Relaxed structures: Sb(0001) on HfC(110) (rock salt structure)

The metal film is strained to fit the substrate, and the learned potential PET-MAD placed it. DFT then relaxed the substrate's upper half and the film's two nearest planes, with the rest of the film rigid.

The strained film alone (48 Sb atoms), relaxed in r2SCAN+rVV10:
48
Lattice="-9.8222 -4.6302 0 6.5481 -9.2605 0 0 0 29.9095" pbc="T T F"
Sb -4.373 -9.164 13.508
Sb 3.315 -6.456 13.48
Sb -7.767 -6.859 13.739
Sb 0.956 -4.861 14.211
Sb -1.225 -12.148 14.305
Sb -4.15 -5.107 14.346
Sb -1.111 -7.803 14.43
Sb 2.553 -10.17 14.848
Sb -5.539 -7.371 15.43
Sb -2.62 -9.982 15.651
Sb -8.792 -5.163 15.814
Sb -1.884 -5.501 16.003
Sb -5.445 -3.141 16.027
Sb 2.614 -6.073 16.187
Sb 0.88 -8.385 16.395
Sb -1.696 -1.359 16.498
Sb -0.25 -11.127 19.062
Sb -4.343 -9.97 19.062
Sb 2.615 -8.233 19.062
Sb -1.478 -7.076 19.062
Sb -5.57 -5.918 19.062
Sb -9.663 -4.761 19.062
Sb 1.387 -4.182 19.062
Sb -2.706 -3.024 19.062
Sb 2.069 -10.549 20.572
Sb -2.023 -9.391 20.572
Sb -6.116 -8.234 20.572
Sb 4.934 -7.655 20.572
Sb 0.841 -6.497 20.572
Sb -3.251 -5.34 20.572
Sb -7.344 -4.182 20.572
Sb -0.386 -2.446 20.572
Sb -2.569 -11.706 22.843
Sb 4.388 -9.97 22.843
Sb 0.296 -8.812 22.843
Sb -3.797 -7.655 22.843
Sb -7.889 -6.497 22.843
Sb 3.161 -5.918 22.843
Sb -0.932 -4.761 22.843
Sb -5.025 -3.603 22.843
Sb -0.25 -11.127 24.353
Sb -4.343 -9.97 24.353
Sb 2.615 -8.233 24.353
Sb -1.478 -7.076 24.353
Sb -5.57 -5.918 24.353
Sb -9.663 -4.761 24.353
Sb 1.387 -4.182 24.353
Sb -2.706 -3.024 24.353

The substrate's slab alone (40 C and 40 Hf atoms), relaxed in r2SCAN+rVV10:
80
Lattice="-9.8222 -4.6302 0 6.5481 -9.2605 0 0 0 29.9095" pbc="T T F"
C -3.274 -11.576 5.5
C 0 -11.576 5.5
C -6.548 -6.946 5.5
C -3.274 -6.946 5.5
C 0 -6.946 5.5
C 3.274 -6.946 5.5
C -3.274 -2.316 5.5
C 0 -2.316 5.5
Hf -3.274 -9.26 5.58
Hf 0 -9.26 5.58
Hf 3.274 -9.26 5.58
Hf -6.548 -4.629 5.58
Hf -3.274 -4.629 5.58
Hf 0 -4.629 5.58
Hf 3.274 -4.629 5.58
Hf 0 0.001 5.58
C -4.911 -9.26 7.022
C -1.637 -9.26 7.022
C 1.637 -9.26 7.022
C 4.911 -9.26 7.022
C -8.186 -4.63 7.022
C -4.912 -4.63 7.022
C -1.637 -4.63 7.022
C 1.637 -4.63 7.022
Hf -1.637 -11.575 7.056
Hf -4.911 -6.945 7.056
Hf -1.637 -6.945 7.056
Hf 1.637 -6.945 7.056
Hf 4.912 -6.945 7.056
Hf -4.911 -2.315 7.056
Hf -1.637 -2.314 7.056
Hf 1.637 -2.315 7.056
C -3.274 -11.576 8.716
C 0 -11.576 8.716
Hf -3.274 -9.261 8.716
Hf 0 -9.261 8.716
Hf 3.274 -9.261 8.716
C -6.548 -6.945 8.716
C -3.274 -6.945 8.716
C 0 -6.945 8.716
C 3.274 -6.945 8.716
Hf -6.548 -4.63 8.716
Hf -3.274 -4.63 8.716
Hf 0 -4.63 8.716
Hf 3.274 -4.63 8.716
C -3.274 -2.315 8.716
C 0 -2.315 8.716
Hf 0 0 8.716
Hf -1.637 -11.575 10.376
C -4.911 -9.259 10.41
C -1.637 -9.259 10.41
C 1.637 -9.259 10.41
C 4.911 -9.259 10.41
Hf -4.912 -6.945 10.376
Hf -1.637 -6.945 10.376
Hf 1.637 -6.945 10.376
Hf 4.911 -6.945 10.376
C -8.185 -4.629 10.41
C -4.911 -4.629 10.41
C -1.637 -4.629 10.41
C 1.637 -4.629 10.41
Hf -4.912 -2.314 10.376
Hf -1.637 -2.314 10.376
Hf 1.637 -2.314 10.376
C -3.274 -11.576 11.931
C 0 -11.576 11.931
Hf -3.274 -9.259 11.851
Hf 0 -9.259 11.851
Hf 3.274 -9.259 11.851
C -6.548 -6.946 11.931
C -3.274 -6.946 11.931
C 0 -6.946 11.931
C 3.274 -6.946 11.931
Hf -6.548 -4.629 11.851
Hf -3.274 -4.629 11.851
Hf 0 -4.629 11.851
Hf 3.274 -4.629 11.851
C -3.274 -2.316 11.931
C 0 -2.316 11.931
Hf 0 0.001 11.851

The strained film alone (48 Sb atoms), relaxed in r2SCAN+rVV10:
48
Lattice="-9.8222 -4.6302 0 6.5481 -9.2605 0 0 0 29.9095" pbc="T T F"
Sb 1.7 -10.099 13.734
Sb -2.393 -8.942 13.734
Sb -6.485 -7.784 13.734
Sb 4.565 -7.205 13.734
Sb 0.472 -6.048 13.734
Sb -3.62 -4.89 13.734
Sb -7.713 -3.733 13.734
Sb -0.756 -1.996 13.734
Sb -2.913 -11.285 15.309
Sb 4.044 -9.548 15.309
Sb -0.048 -8.391 15.309
Sb -4.141 -7.233 15.309
Sb -8.233 -6.076 15.309
Sb 2.817 -5.497 15.309
Sb -1.276 -4.339 15.309
Sb -5.368 -3.182 15.309
Sb -3.372 -13.7 17.912
Sb -0.507 -10.806 17.912
Sb -4.6 -9.649 17.912
Sb 2.357 -7.912 17.912
Sb -1.735 -6.755 17.912
Sb -5.828 -5.597 17.912
Sb 1.13 -3.861 17.912
Sb -2.963 -2.703 17.912
Sb 1.812 -10.228 19.422
Sb -2.281 -9.07 19.422
Sb -6.373 -7.913 19.422
Sb 4.677 -7.334 19.422
Sb 0.584 -6.176 19.422
Sb -3.509 -5.019 19.422
Sb -7.601 -3.861 19.422
Sb -0.644 -2.125 19.422
Sb -2.826 -11.385 21.693
Sb 4.131 -9.649 21.693
Sb 0.038 -8.491 21.693
Sb -4.054 -7.334 21.693
Sb -8.147 -6.176 21.693
Sb 2.903 -5.597 21.693
Sb -1.189 -4.44 21.693
Sb -5.282 -3.282 21.693
Sb -3.372 -13.7 23.203
Sb -0.507 -10.806 23.203
Sb -4.6 -9.649 23.203
Sb 2.357 -7.912 23.203
Sb -1.735 -6.755 23.203
Sb -5.828 -5.597 23.203
Sb 1.13 -3.861 23.203
Sb -2.963 -2.703 23.203
